Relaxed point defects in AgCu2PS4 (Pmn21)

Each is one defect in a periodic cell, named by the atoms that it adds and removes. Nearby atoms may have rearranged, and its site needn't be the most stable one. Unless it was free, the lattice is the bulk crystal's, which may come from another functional.

S in place of one Cu atom (Ag8Cu15P8S33, charge +1), loosely relaxed in r2SCAN:
64
Lattice="7.6335 6.2673 -6.1762 7.6335 -6.2673 -6.1762 -7.6335 6.2673 -6.1762" pbc="T T T"
Ag 3.922 5.322 -15.488
P 7.622 5.024 -15.372
S 5.97 4.065 -14.601
S 9.351 4.193 -14.636
S 3.767 7.616 -14.373
P 3.911 1.092 -12.435
Cu 9.572 4.299 -12.37
Cu 1.882 4.453 -12.444
Cu 1.941 10.5 -12.369
Ag 7.637 0.935 -12.33
P 11.423 1.204 -12.309
Cu 5.717 4.205 -12.338
P 3.831 7.435 -12.307
S 1.98 2.099 -12.037
S 3.842 5.423 -11.782
S 5.433 2.092 -11.495
S 9.747 2.129 -11.541
S 2.164 8.37 -11.52
S 0.001 4.938 -11.28
S 7.638 4.872 -11.311
S 0.037 11.111 -11.266
S 1.557 2.065 -10.13
Cu 9.506 2.004 -9.27
Ag -3.761 5.235 -9.295
Ag 3.906 5.381 -9.28
Cu -1.87 8.211 -9.3
P 7.629 -1.168 -9.241
Ag 3.901 -0.793 -9.236
Cu 5.673 1.93 -9.206
Cu -1.965 1.966 -9.229
P 0.041 5.138 -9.201
P 7.646 5.072 -9.244
Cu 1.898 8.302 -9.246
S 7.616 0.829 -8.71
S 0.014 7.134 -8.656
S -0.169 0.72 -8.615
S 9.346 -2.071 -8.514
S 5.98 4.131 -8.462
S 9.327 4.157 -8.46
S 5.976 -2.121 -8.449
S -1.616 4.143 -8.436
S 1.741 4.306 -8.413
S -3.777 7.584 -8.297
S 3.815 7.681 -8.194
S 3.751 1.456 -8.11
Ag 7.237 -5.544 -6.291
Cu 5.735 -1.983 -6.175
Ag 0.151 0.925 -6.169
Ag 7.677 0.942 -6.214
Cu -1.93 4.257 -6.174
Cu 1.932 4.262 -6.166
Cu 5.744 4.299 -6.185
P 3.889 1.189 -6.113
S 3.842 -0.817 -5.598
S -3.83 5.424 -5.588
S 3.831 5.458 -5.627
S -2.108 2.088 -5.387
S 5.563 2.13 -5.356
S 5.447 -4.113 -5.318
S 2.2 2.132 -5.311
S -0.011 4.881 -5.125
Cu -1.904 1.994 -3.114
Cu 1.894 2.006 -3.073
S 0 0.816 -2.549

Ag in place of one S atom (Ag9Cu16P8S31, charge +1), loosely relaxed in r2SCAN:
64
Lattice="7.6335 6.2673 -6.1762 7.6335 -6.2673 -6.1762 -7.6335 6.2673 -6.1762" pbc="T T T"
P 7.591 5.044 -15.432
S 5.937 4.087 -14.671
S 9.311 4.189 -14.664
S 3.78 7.566 -14.407
Ag 7.56 0.915 -12.405
P 3.787 1.158 -12.37
Cu 9.52 4.244 -12.382
Cu 5.682 4.276 -12.401
Cu 1.948 10.52 -12.395
P 11.403 1.22 -12.319
Cu 1.885 4.264 -12.326
P 3.76 7.436 -12.332
S 3.78 5.425 -11.788
S 2.087 2.063 -11.606
S 5.445 2.119 -11.586
S 2.081 8.363 -11.576
S 9.712 2.088 -11.535
S -0.013 4.838 -11.265
S 7.618 4.858 -11.319
S 0.027 11.147 -11.324
Cu 1.917 1.383 -9.478
Ag -3.704 5.311 -9.352
Ag 4.231 5.569 -9.367
Ag 11.383 -1.024 -9.349
Ag 3.784 -0.73 -9.264
Cu 5.675 1.919 -9.329
Cu -1.965 2.028 -9.256
P 7.669 5.087 -9.257
Cu -1.913 8.152 -9.262
Cu 1.821 8.292 -9.293
P 7.56 -1.148 -9.193
Cu 9.51 2.004 -9.25
P 0.119 5.027 -9.178
S -0.094 0.783 -8.718
S 7.578 0.854 -8.671
S 0.002 7.07 -8.7
S 5.858 -2.076 -8.465
S 6.021 4.089 -8.48
S 9.371 4.191 -8.501
S 9.233 -2.104 -8.42
S -1.642 4.141 -8.438
Ag 2.055 3.809 -8.283
S -3.88 7.641 -8.253
S 3.699 1.71 -8.207
S 3.733 7.699 -8.21
Ag 7.5 -5.346 -6.217
Cu 5.705 -1.963 -6.186
Ag -0.174 0.874 -6.225
Ag 7.559 0.853 -6.16
Cu 5.805 4.217 -6.227
Cu -1.923 4.279 -6.198
P 3.736 1.232 -6.109
S 3.771 -0.781 -5.717
S 3.911 5.448 -5.693
S -3.817 5.44 -5.616
Cu 2.082 4.296 -5.525
S 5.438 -4.118 -5.359
S -2.206 2.123 -5.375
S 1.996 2.078 -5.358
S 5.419 2.128 -5.349
S -0.039 4.912 -5.078
Cu -1.975 2.009 -3.102
Cu 1.812 2.012 -3.074
S -0.066 0.819 -2.54

Ag in place of one S atom (Ag9Cu16P8S31, charge -1), loosely relaxed in r2SCAN:
64
Lattice="7.6335 6.2673 -6.1762 7.6335 -6.2673 -6.1762 -7.6335 6.2673 -6.1762" pbc="T T T"
Ag 3.864 5.447 -15.476
P 7.633 5.163 -15.426
S 5.959 4.221 -14.654
S 9.307 4.223 -14.651
S 3.859 7.722 -14.401
Cu 2.006 4.348 -12.648
Cu 5.704 4.284 -12.367
Cu 9.559 4.285 -12.363
Cu 1.888 10.458 -12.357
Ag 7.632 0.992 -12.258
P 3.845 1.181 -12.339
P 11.421 1.179 -12.339
Ag -0.008 6.287 -12.316
P 3.788 7.455 -12.339
S 3.797 5.443 -11.821
S 2.143 2.237 -11.628
S 2.036 8.281 -11.61
S 5.502 2.124 -11.528
S 9.762 2.122 -11.531
S 7.631 4.895 -11.313
S -0.001 11.221 -11.325
Ag -0.004 3.843 -11.15
P 7.632 -1.165 -9.3
Ag 3.769 -0.822 -9.302
Cu 5.741 1.968 -9.255
Cu 9.526 1.973 -9.259
Cu -1.833 2.226 -9.344
Cu 1.835 2.226 -9.341
Ag 3.784 5.345 -9.299
Cu -1.871 8.316 -9.322
Cu 1.867 8.32 -9.324
P 7.632 5.074 -9.236
P 0.005 5.276 -9.14
S 5.913 -2.135 -8.659
S 9.352 -2.134 -8.656
S 0.001 0.907 -8.733
S 7.635 0.81 -8.643
S 5.947 4.157 -8.475
S 9.318 4.159 -8.476
S 0 7.278 -8.535
S -1.69 4.275 -8.323
S 1.695 4.273 -8.316
S 3.774 1.452 -8.224
S -3.772 7.676 -8.232
S 3.766 7.674 -8.231
Cu 5.624 -1.921 -6.475
Ag 7.638 -5.253 -6.199
Ag -0.001 0.952 -6.222
P 3.843 1.185 -6.161
Cu 5.744 4.186 -6.181
Cu -1.962 4.273 -6.097
Cu 1.965 4.273 -6.091
S 3.835 -0.827 -5.645
S -3.864 5.444 -5.625
S 3.866 5.441 -5.622
S 5.495 -4.03 -5.456
S 5.597 2.01 -5.432
S -2.167 2.088 -5.36
S 2.165 2.086 -5.361
S 0 4.913 -5.17
Ag 3.85 -0.922 -3.123
Cu -1.914 1.907 -3.099
Cu 1.907 1.909 -3.101
S -0.002 0.807 -2.524

Ag in place of one S atom (Ag9Cu16P8S31, charge -3), loosely relaxed in r2SCAN:
64
Lattice="7.6335 6.2673 -6.1762 7.6335 -6.2673 -6.1762 -7.6335 6.2673 -6.1762" pbc="T T T"
P 7.54 5.164 -15.409
S 5.849 4.099 -14.645
S 9.249 4.103 -14.641
S 3.879 7.609 -14.392
Ag 7.558 1 -12.504
Cu 9.484 4.226 -12.407
Cu 5.631 4.306 -12.4
Ag 0.061 7.366 -12.368
P 3.828 1.134 -12.327
P 11.502 1.169 -12.259
Cu 1.802 4.163 -12.319
P 3.853 7.433 -12.314
Cu 2.07 10.587 -12.336
S 3.736 5.421 -11.753
S 5.473 2.118 -11.553
S 2.111 2.007 -11.539
S 9.803 2.066 -11.514
S -0.085 5.019 -11.457
S 2.212 8.399 -11.538
S 7.58 4.773 -11.283
S 0.065 10.89 -11.331
Cu 2.047 1.58 -9.37
P -0.043 5.221 -9.367
P 7.422 -1.204 -9.326
Ag 3.677 -0.937 -9.292
Cu 5.826 1.934 -9.298
Cu -2.02 8.271 -9.294
Cu 1.919 8.255 -9.262
Ag 11.232 -1.075 -9.164
Cu 9.565 1.909 -9.248
Cu -1.919 2.26 -9.214
P 7.561 5.06 -9.216
Ag 3.659 5.304 -9.235
S -0.069 7.255 -8.878
S -1.92 4.512 -8.697
S 7.647 0.811 -8.634
S 5.856 4.119 -8.525
S 9.116 -2.172 -8.411
S 0.12 1.799 -8.394
S 9.221 4.101 -8.425
S 5.768 -2.11 -8.34
S 3.886 1.425 -8.207
S 3.784 7.567 -8.169
S -3.904 7.718 -8.187
Ag 1.486 3.895 -8.047
Cu -1.614 4.071 -6.48
Ag 0.008 0.605 -6.314
Cu 5.832 4.173 -6.287
Ag 7.567 -5.591 -6.137
Cu 5.638 -2.05 -6.112
P 3.803 1.12 -6.123
S 0.375 4.894 -5.9
S -3.651 5.412 -5.653
S 3.752 -0.877 -5.648
Cu 2.395 4.186 -5.595
S 4.114 5.475 -5.474
S -2.103 2.118 -5.385
S 5.46 2.068 -5.374
S 5.548 -4.17 -5.317
S 2.145 1.998 -5.289
Ag 3.464 -0.791 -3.164
Cu -2.016 2.077 -3.103
Cu 1.746 1.954 -3.033
S -0.123 0.79 -2.507

Ag in place of one S atom (Ag9Cu16P8S31, charge -2, atomic moments summing to 0.6 μB), loosely relaxed in r2SCAN:
64
Lattice="7.6335 6.2673 -6.1762 7.6335 -6.2673 -6.1762 -7.6335 6.2673 -6.1762" pbc="T T T"
P 7.581 5.159 -15.415
Ag 3.746 5.264 -15.357
S 9.236 4.02 -14.665
S 5.893 4.092 -14.658
S 3.881 7.636 -14.405
Ag 7.613 0.847 -12.468
Cu 9.512 4.248 -12.441
Cu 5.647 4.298 -12.416
Cu 1.973 10.54 -12.371
P 3.811 1.151 -12.342
P 11.498 1.203 -12.29
P 3.835 7.426 -12.33
Cu 1.853 4.21 -12.226
S 3.78 5.427 -11.735
S 5.482 2.091 -11.576
S 9.78 2.077 -11.558
S 2.161 8.363 -11.57
S 2.101 2.008 -11.54
S -0.099 4.984 -11.377
S 7.601 4.734 -11.294
S 0.007 10.91 -11.338
Cu 2.014 1.488 -9.378
Ag 3.584 -0.965 -9.294
Cu 5.803 2.017 -9.307
Cu 9.601 1.957 -9.29
P -0.079 5.175 -9.262
Cu 1.93 8.158 -9.298
Cu -1.958 8.267 -9.336
P 7.592 -1.196 -9.235
Cu -1.889 2.264 -9.238
P 7.588 5.043 -9.231
Ag 3.576 5.378 -9.195
S -0.057 7.214 -8.784
S 7.663 0.817 -8.747
S 5.875 -2.099 -8.529
S 9.267 4.105 -8.456
S 5.86 4.177 -8.526
S -1.941 4.494 -8.546
S 9.226 -2.16 -8.396
S 0.127 1.873 -8.329
S 3.915 1.336 -8.244
Ag 1.647 3.855 -8.174
S -3.858 7.73 -8.206
S 3.86 7.682 -8.185
Ag -0.03 0.523 -6.356
Cu 5.687 -2.015 -6.254
Cu -1.867 4.277 -6.285
Cu 5.739 4.25 -6.277
Ag 7.648 1.004 -6.245
P 3.815 1.14 -6.167
Ag 7.559 -5.576 -6.137
S 3.782 -0.864 -5.683
Cu 2.175 4.255 -5.676
S -3.779 5.418 -5.634
S 3.971 5.491 -5.513
S 2.138 2.033 -5.355
S -2.132 2.089 -5.396
S 5.475 2.093 -5.419
S 5.54 -4.132 -5.336
S 0.046 4.834 -5.148
Ag 3.535 -0.783 -3.205
Cu 1.833 1.921 -3.095
Cu -1.883 1.974 -3.138
S -0.035 0.777 -2.507

Ag in place of one S atom (Ag9Cu16P8S31, charge -4, atomic moments summing to 0.6 μB), loosely relaxed in r2SCAN:
64
Lattice="7.6335 6.2673 -6.1762 7.6335 -6.2673 -6.1762 -7.6335 6.2673 -6.1762" pbc="T T T"
P 7.575 5.159 -15.401
S 9.236 4.028 -14.632
S 5.855 4.135 -14.634
S 3.886 7.635 -14.396
Ag 7.532 0.996 -12.504
Cu 9.477 4.208 -12.403
Cu 5.614 4.295 -12.381
Ag 0.072 7.356 -12.368
Ag -0.046 0.676 -12.313
P 3.818 1.145 -12.32
P 11.522 1.172 -12.277
Cu 1.794 4.191 -12.269
P 3.873 7.428 -12.319
Cu 2.061 10.565 -12.331
S 3.744 5.436 -11.728
S 2.108 2.008 -11.53
S 5.47 2.114 -11.533
S 9.815 2.057 -11.521
S 2.224 8.385 -11.531
S -0.121 5.028 -11.434
S 7.581 4.793 -11.292
S 0.05 10.884 -11.332
P 7.442 -1.208 -9.327
Ag 3.639 -1.052 -9.326
Cu 2.131 1.682 -9.344
Cu 9.565 1.904 -9.256
Cu 5.835 2.006 -9.257
P -0.128 5.203 -9.329
Cu 1.944 8.174 -9.258
Cu -2.008 8.318 -9.312
Cu -1.901 2.258 -9.223
P 7.569 5.047 -9.212
Ag 3.491 5.203 -9.203
Ag 11.225 -1.047 -9.132
S -0.092 7.254 -8.88
S -2.023 4.505 -8.7
S 7.648 0.821 -8.636
S 5.821 4.183 -8.549
S 9.127 -2.167 -8.375
S 0.146 1.802 -8.427
S 9.232 4.081 -8.417
S 5.783 -2.113 -8.341
S 3.954 1.247 -8.213
S 3.84 7.551 -8.178
S -3.88 7.763 -8.176
Ag 1.48 3.918 -8.085
Cu -1.642 4.061 -6.491
Ag 0.042 0.626 -6.333
Cu 5.8 4.208 -6.311
Cu 5.615 -2.043 -6.116
P 3.815 1.103 -6.138
S 0.353 4.888 -5.947
Cu 2.41 4.213 -5.695
S -3.663 5.417 -5.664
S 3.735 -0.884 -5.614
S -2.091 2.124 -5.384
S 5.466 2.076 -5.395
S 4.115 5.499 -5.429
S 5.563 -4.166 -5.325
S 2.169 2.027 -5.31
Ag 3.398 -0.718 -3.153
Cu -1.943 2.063 -3.096
Cu 1.778 1.963 -3.047
S -0.078 0.788 -2.504

Cu in place of one S atom (Ag8Cu17P8S31, charge +1), loosely relaxed in r2SCAN:
64
Lattice="7.6335 6.2673 -6.1762 7.6335 -6.2673 -6.1762 -7.6335 6.2673 -6.1762" pbc="T T T"
P 7.622 5.036 -15.448
S 5.98 4.044 -14.697
S 9.36 4.212 -14.688
S 3.77 7.572 -14.415
Ag 7.589 0.952 -12.416
P 3.811 1.163 -12.393
Cu 1.924 4.281 -12.354
Cu 5.701 4.281 -12.434
Cu 9.556 4.271 -12.398
Cu 1.964 10.528 -12.415
P 11.417 1.232 -12.335
P 3.774 7.441 -12.338
S 3.81 5.431 -11.788
S 2.102 2.072 -11.655
S 5.459 2.128 -11.593
S 2.089 8.367 -11.597
S 9.737 2.115 -11.54
S 7.639 4.859 -11.334
S 0.045 11.155 -11.34
S 0.048 4.81 -11.244
Cu 1.874 1.438 -9.52
Ag 11.439 -1.019 -9.352
Ag -3.606 5.302 -9.39
Ag 3.828 -0.612 -9.26
Cu 5.623 1.932 -9.32
Cu -1.982 2.025 -9.274
P 7.693 5.103 -9.271
Ag 4.166 5.497 -9.341
Cu -1.834 8.086 -9.293
Cu 1.862 8.312 -9.316
P 7.572 -1.127 -9.207
Cu 9.491 2.025 -9.243
P 0.232 4.949 -9.153
S -0.107 0.774 -8.73
S 7.557 0.875 -8.671
S 0.092 7.01 -8.702
S 5.871 -2.052 -8.466
S 6.055 4.107 -8.475
S 9.411 4.225 -8.523
S 9.254 -2.069 -8.44
Cu 1.987 3.715 -8.388
S -1.564 4.111 -8.427
S -3.837 7.637 -8.279
S 3.605 1.918 -8.223
S 3.762 7.682 -8.228
Ag 7.495 -5.337 -6.224
Cu 5.739 -1.915 -6.172
Ag 7.577 0.826 -6.151
Ag -0.165 0.871 -6.235
Cu 5.808 4.242 -6.223
Cu -1.918 4.283 -6.199
P 3.709 1.304 -6.124
S 3.785 -0.719 -5.774
S 3.904 5.463 -5.694
Cu 2.059 4.311 -5.648
S -3.806 5.45 -5.619
S 5.446 -4.086 -5.375
S -2.193 2.128 -5.381
S 5.417 2.148 -5.374
S 1.977 2.111 -5.337
S -0.039 4.942 -5.092
Cu -1.953 2.034 -3.107
Cu 1.838 2.032 -3.053
S -0.048 0.832 -2.548

Cu in place of one S atom (Ag8Cu17P8S31, charge -1), relaxed in r2SCAN:
64
Lattice="7.6335 6.2673 -6.1762 7.6335 -6.2673 -6.1762 -7.6335 6.2673 -6.1762" pbc="T T T"
Ag 3.898 5.393 -15.46
P 7.634 5.105 -15.423
S 5.97 4.146 -14.641
S 9.301 4.149 -14.643
S 3.833 7.665 -14.391
Cu 1.748 4.3 -12.619
Ag 7.641 0.993 -12.363
Cu 5.685 4.281 -12.351
Cu 9.572 4.285 -12.354
Cu 1.884 10.438 -12.357
Ag 0.005 1.062 -12.324
P 3.79 1.199 -12.318
P 11.477 1.199 -12.318
P 3.771 7.407 -12.332
S 3.727 5.397 -11.846
S 2.111 2.263 -11.56
S 2.04 8.267 -11.6
S 5.484 2.102 -11.543
S 9.787 2.108 -11.538
S 7.63 4.873 -11.311
S -0.001 11.214 -11.32
Cu -0.026 4.189 -11.063
P 7.639 -1.172 -9.325
Ag 3.743 -0.865 -9.286
Cu 5.741 1.949 -9.275
Cu 9.533 1.99 -9.266
Cu 1.855 2.141 -9.277
Cu -1.854 2.154 -9.291
Ag -3.734 5.328 -9.329
Ag 3.756 5.324 -9.328
Cu -1.879 8.232 -9.302
Cu 1.879 8.24 -9.302
P 7.633 5.06 -9.231
P 0.01 5.035 -9.092
S 5.918 -2.137 -8.677
S 9.351 -2.137 -8.661
S -0.005 0.849 -8.726
S 7.64 0.807 -8.699
S 0.002 7.096 -8.657
S 5.948 4.142 -8.475
S 9.328 4.152 -8.476
S 3.808 1.405 -8.212
S -1.716 4.179 -8.242
S 1.732 4.175 -8.245
S 3.804 7.649 -8.212
S -3.807 7.653 -8.211
Cu 5.864 -1.972 -6.469
Ag 7.622 0.094 -6.199
Ag 0.006 0.931 -6.223
P 3.864 1.138 -6.153
Cu 5.748 4.168 -6.181
Cu -2.003 4.23 -6.016
Cu 2.006 4.234 -6.02
S 3.9 -0.873 -5.67
S -3.906 5.46 -5.605
S 3.907 5.462 -5.601
S 5.53 -4.002 -5.397
S 5.596 1.996 -5.422
S -2.177 2.037 -5.349
S 2.181 2.039 -5.345
S 0.004 4.916 -5.192
Cu -1.895 1.89 -3.096
Cu 1.89 1.895 -3.094
S -0.003 0.786 -2.493

Cu in place of one S atom (Ag8Cu17P8S31, charge -3), loosely relaxed in r2SCAN:
64
Lattice="7.6335 6.2673 -6.1762 7.6335 -6.2673 -6.1762 -7.6335 6.2673 -6.1762" pbc="T T T"
P 7.656 5.122 -15.378
S 9.321 3.989 -14.625
S 5.898 4.161 -14.63
S 3.894 7.634 -14.375
Ag 7.553 0.932 -12.542
Cu 9.52 4.138 -12.383
Cu 5.666 4.339 -12.371
Ag 0.091 7.335 -12.373
Ag 0.051 0.733 -12.288
P 11.523 1.092 -12.315
P 3.868 1.192 -12.299
Cu 1.934 4.277 -12.289
P 3.878 7.427 -12.291
Cu 2.054 10.587 -12.34
S 9.817 1.99 -11.554
S 3.819 5.48 -11.608
S 2.184 2.11 -11.491
S 5.543 2.133 -11.546
S -0.049 4.983 -11.459
S 2.225 8.405 -11.542
S 7.639 4.871 -11.318
S 0.06 10.931 -11.318
P -0.086 5.239 -9.375
P 7.497 -1.232 -9.298
Ag 3.737 -1.067 -9.302
Cu 9.572 1.868 -9.271
Cu 5.841 1.998 -9.261
Cu 2.049 8.164 -9.264
Cu -1.975 8.351 -9.305
Ag 11.285 -0.997 -9.174
Cu 2.207 2.221 -9.245
Cu -1.903 2.307 -9.177
P 7.574 5.05 -9.23
S -0.043 7.273 -8.903
S -2.015 4.563 -8.781
Ag 2.685 4.954 -8.716
S 7.648 0.793 -8.641
S 0.171 1.708 -8.578
S 5.844 4.188 -8.571
S 5.838 -2.173 -8.351
S 9.199 -2.161 -8.394
S 9.232 4.071 -8.44
S 3.855 7.276 -8.251
S 3.928 1.297 -8.232
S -3.835 7.756 -8.162
Cu 0.567 3.734 -7.809
Cu -1.706 4.238 -6.566
Ag -0.001 0.814 -6.299
Cu 5.832 4.171 -6.317
Cu 5.666 -2.085 -6.123
P 3.849 1.098 -6.148
Cu 2.402 4.139 -6.111
S 0.337 4.81 -5.851
S 3.785 -0.897 -5.651
S -3.674 5.449 -5.643
S 4.063 5.402 -5.492
S 5.5 2.064 -5.39
S -2.102 2.167 -5.386
S 5.541 -4.224 -5.349
S 2.206 2.013 -5.332
Ag 3.327 -0.675 -3.194
Cu -1.999 2.013 -3.093
Cu 1.828 1.957 -3.05
S -0.045 0.782 -2.496

Cu in place of one S atom (Ag8Cu17P8S31, charge -2, atomic moments summing to 0.6 μB), loosely relaxed in r2SCAN:
64
Lattice="7.6335 6.2673 -6.1762 7.6335 -6.2673 -6.1762 -7.6335 6.2673 -6.1762" pbc="T T T"
P 7.63 5.081 -15.392
Ag 3.879 5.358 -15.424
S 5.966 4.111 -14.635
S 9.319 4.15 -14.632
S 3.866 7.67 -14.397
Cu 1.929 4.411 -12.553
Ag 0.073 0.744 -12.405
Ag 7.691 0.972 -12.375
Cu 9.521 4.257 -12.353
Cu 1.979 10.467 -12.351
P 3.764 1.11 -12.308
P 11.497 1.245 -12.314
Cu 5.643 4.16 -12.338
P 3.821 7.422 -12.33
S 3.79 5.407 -11.812
S 5.56 2.003 -11.571
S 2.08 8.257 -11.62
S 9.792 2.105 -11.52
S 1.395 2.568 -11.402
S 7.591 4.858 -11.322
S 0.032 11.059 -11.286
Cu -0.091 4.133 -11.097
Ag 3.753 -0.87 -9.377
Cu -1.886 8.239 -9.376
P 7.647 -1.169 -9.27
Cu 5.73 1.928 -9.306
Cu -1.832 2.13 -9.332
P 7.637 5.045 -9.251
Ag -3.749 5.303 -9.311
Ag 3.77 5.314 -9.294
Cu 1.914 8.255 -9.338
Cu 9.53 1.949 -9.243
Cu 1.819 2.206 -9.22
P 0.035 5.144 -9.193
S -0.022 0.804 -8.695
S 0.009 7.171 -8.678
S 5.937 -2.137 -8.605
S 9.34 -2.134 -8.572
S 7.638 0.805 -8.62
S 5.952 4.124 -8.494
S 9.317 4.133 -8.475
S -1.653 4.196 -8.352
S 3.754 1.407 -8.268
S -3.737 7.592 -8.262
S 1.711 4.286 -8.233
S 3.815 7.664 -8.215
Cu 5.621 -1.892 -6.4
Ag 0.061 0.917 -6.201
P 3.812 1.185 -6.19
Cu 5.752 4.236 -6.218
Ag 7.43 0.138 -6.105
Cu -1.823 4.19 -6.121
Cu 2.06 4.338 -6.021
S -3.728 5.296 -5.672
S 3.781 -0.823 -5.649
S 3.951 5.504 -5.569
S 5.555 2.04 -5.474
S 5.572 -4.011 -5.432
S -2.119 2.027 -5.356
S 2.166 2.112 -5.351
S 0.062 4.912 -5.14
Cu -1.873 1.911 -3.089
Cu 1.955 1.924 -3.063
S 0.025 0.775 -2.532

Cu in place of one S atom (Ag8Cu17P8S31, charge -4, atomic moments summing to 0.7 μB), loosely relaxed in r2SCAN:
64
Lattice="7.6335 6.2673 -6.1762 7.6335 -6.2673 -6.1762 -7.6335 6.2673 -6.1762" pbc="T T T"
P 7.638 5.135 -15.362
Ag 3.668 5.271 -15.303
S 9.286 3.97 -14.623
S 5.891 4.154 -14.605
S 3.888 7.644 -14.366
Ag 7.53 0.842 -12.486
Cu 9.494 4.138 -12.383
Ag 0.089 7.319 -12.354
Ag 0.071 0.743 -12.261
P 11.521 1.114 -12.307
P 3.849 1.193 -12.29
Cu 1.885 4.259 -12.266
Cu 5.643 4.319 -12.339
P 3.875 7.428 -12.284
Cu 2.014 10.602 -12.325
S 3.79 5.472 -11.599
S 9.805 2.002 -11.542
S 2.183 2.096 -11.453
S 5.543 2.112 -11.529
S 2.219 8.41 -11.537
S -0.089 4.992 -11.416
S 7.621 4.9 -11.316
S 0.016 10.926 -11.31
Ag 3.714 -1.164 -9.346
P 7.506 -1.204 -9.317
Cu 9.57 1.89 -9.262
P -0.205 5.186 -9.313
Cu 2.008 8.14 -9.267
Cu -1.968 8.341 -9.301
Cu 5.813 2.016 -9.235
Cu -1.898 2.296 -9.179
Cu 2.322 2.318 -9.198
P 7.567 5.064 -9.222
Ag 3.035 4.858 -8.854
S -0.068 7.236 -8.865
S -2.157 4.55 -8.777
S 7.649 0.822 -8.627
S 0.205 1.76 -8.607
S 5.825 4.21 -8.564
S 5.849 -2.156 -8.354
S 9.192 -2.144 -8.381
S 9.216 4.082 -8.429
S 3.954 1.163 -8.227
S 3.859 7.357 -8.227
S -3.851 7.822 -8.145
Cu 0.769 3.81 -7.945
Cu -1.681 4.175 -6.581
Ag 0.047 0.82 -6.358
Cu 2.516 4.12 -6.321
Cu 5.761 4.188 -6.304
P 3.852 1.071 -6.151
Cu 5.647 -2.079 -6.126
S 0.379 4.723 -5.919
S -3.681 5.443 -5.671
S 3.76 -0.913 -5.626
S 2.231 2.044 -5.358
S 5.498 2.055 -5.388
S -2.091 2.158 -5.399
S 4.025 5.436 -5.45
S 5.541 -4.212 -5.335
Ag 3.271 -0.591 -3.177
Cu -1.981 2.036 -3.104
Cu 1.813 1.977 -3.08
S -0.05 0.798 -2.482

Cu in place of one P atom (Ag8Cu17P7S32, charge -4), loosely relaxed in r2SCAN:
64
Lattice="7.6335 6.2673 -6.1762 7.6335 -6.2673 -6.1762 -7.6335 6.2673 -6.1762" pbc="T T T"
P 7.634 5.157 -15.376
S 5.948 4.262 -14.586
S 9.322 4.266 -14.586
S 3.79 7.581 -14.381
Ag 7.628 0.944 -12.535
Cu 1.83 4.285 -12.511
Cu 1.92 10.527 -12.35
Ag -0.002 0.989 -12.3
P 3.795 1.176 -12.321
P 11.468 1.176 -12.321
Cu 5.69 4.286 -12.311
Cu 9.575 4.287 -12.309
P 3.798 7.409 -12.322
S 3.762 5.412 -11.798
S 2.148 2.165 -11.563
S 5.481 2.094 -11.533
S 9.782 2.094 -11.535
S 2.142 8.371 -11.544
S -0.001 4.821 -11.425
S 7.632 4.886 -11.278
S -0.004 11.158 -11.287
P 7.633 -1.193 -9.342
Ag 3.799 -0.929 -9.328
Ag 11.477 -0.931 -9.326
Cu 5.722 1.993 -9.26
Cu 9.541 1.997 -9.262
Cu -1.928 2.068 -9.268
Cu 1.926 2.067 -9.27
Ag -3.702 5.303 -9.278
Ag 3.703 5.306 -9.279
Cu -1.909 8.36 -9.269
Cu 1.907 8.366 -9.27
P 7.633 5.061 -9.2
Cu 0.006 5.189 -9.195
S 7.632 0.81 -8.756
S 0 0.916 -8.782
S 0 7.37 -8.763
S 5.943 -2.144 -8.588
S 9.324 -2.142 -8.585
S 5.94 4.162 -8.461
S 9.326 4.163 -8.46
S -1.795 4.098 -8.398
S 1.799 4.095 -8.394
S 3.841 1.313 -8.202
S -3.806 7.662 -8.215
S 3.802 7.663 -8.216
Cu 5.805 -1.992 -6.336
Ag -0.003 0.943 -6.281
Ag 7.64 0.774 -6.222
Cu -1.944 4.168 -6.204
Cu 1.942 4.169 -6.199
Cu 5.707 4.253 -6.174
P 3.833 1.137 -6.144
S 3.873 -0.86 -5.621
S -3.815 5.438 -5.624
S 3.813 5.44 -5.622
S 5.481 -4.104 -5.383
S 5.49 2.099 -5.366
S -2.141 2.034 -5.345
S 2.139 2.031 -5.346
S -0.002 4.894 -5.219
Cu -1.896 1.903 -3.086
Cu 1.894 1.906 -3.088
S 0 0.792 -2.477

Cu in place of one P atom (Ag8Cu17P7S32, charge -3, atomic moments summing to 0.8 μB), loosely relaxed in r2SCAN:
64
Lattice="7.6335 6.2673 -6.1762 7.6335 -6.2673 -6.1762 -7.6335 6.2673 -6.1762" pbc="T T T"
P 7.633 5.159 -15.392
S 5.965 4.222 -14.614
S 9.304 4.227 -14.613
S 3.798 7.59 -14.384
Cu 1.865 4.271 -12.511
Ag 7.629 0.942 -12.444
Cu 1.921 10.527 -12.351
Ag 0 0.98 -12.318
P 3.796 1.182 -12.315
P 11.467 1.181 -12.315
Cu 5.703 4.28 -12.337
Cu 9.563 4.283 -12.336
P 3.797 7.416 -12.321
S 3.778 5.417 -11.811
S 2.146 2.156 -11.557
S 5.48 2.107 -11.533
S 9.784 2.107 -11.535
S -0.003 4.813 -11.492
S 2.139 8.371 -11.527
S 7.633 4.885 -11.281
S -0.002 11.167 -11.29
P 7.633 -1.196 -9.334
Ag 3.796 -0.939 -9.305
Ag 11.478 -0.94 -9.304
Cu 5.725 1.987 -9.261
Cu 9.54 1.991 -9.262
Cu -1.928 2.1 -9.259
Cu 1.925 2.101 -9.262
Cu 0.001 5.103 -9.28
Ag 3.779 5.337 -9.297
P 7.633 5.062 -9.207
Cu -1.863 8.307 -9.226
Cu 1.86 8.314 -9.223
S -0.001 0.913 -8.76
S 7.633 0.801 -8.746
S 0.001 7.245 -8.679
S 5.942 -2.148 -8.592
S 9.326 -2.144 -8.589
S 5.948 4.152 -8.459
S 9.319 4.154 -8.458
S -1.842 4.157 -8.415
S 1.844 4.158 -8.414
S 3.831 1.323 -8.208
S -3.81 7.676 -8.207
S 3.805 7.676 -8.206
Cu 5.767 -2.007 -6.338
Ag -0.001 0.939 -6.254
Ag 7.638 0.819 -6.2
Cu -1.948 4.195 -6.212
Cu 1.946 4.196 -6.21
Cu 5.709 4.256 -6.175
P 3.835 1.146 -6.146
S 3.857 -0.852 -5.636
S -3.823 5.451 -5.612
S 3.822 5.45 -5.611
S 5.485 -4.115 -5.378
S -2.147 2.057 -5.359
S 2.147 2.056 -5.361
S 5.494 2.1 -5.351
S -0.001 4.882 -5.213
Ag 3.858 -0.931 -3.122
Cu -1.898 1.906 -3.099
Cu 1.895 1.912 -3.102
S 0 0.794 -2.491
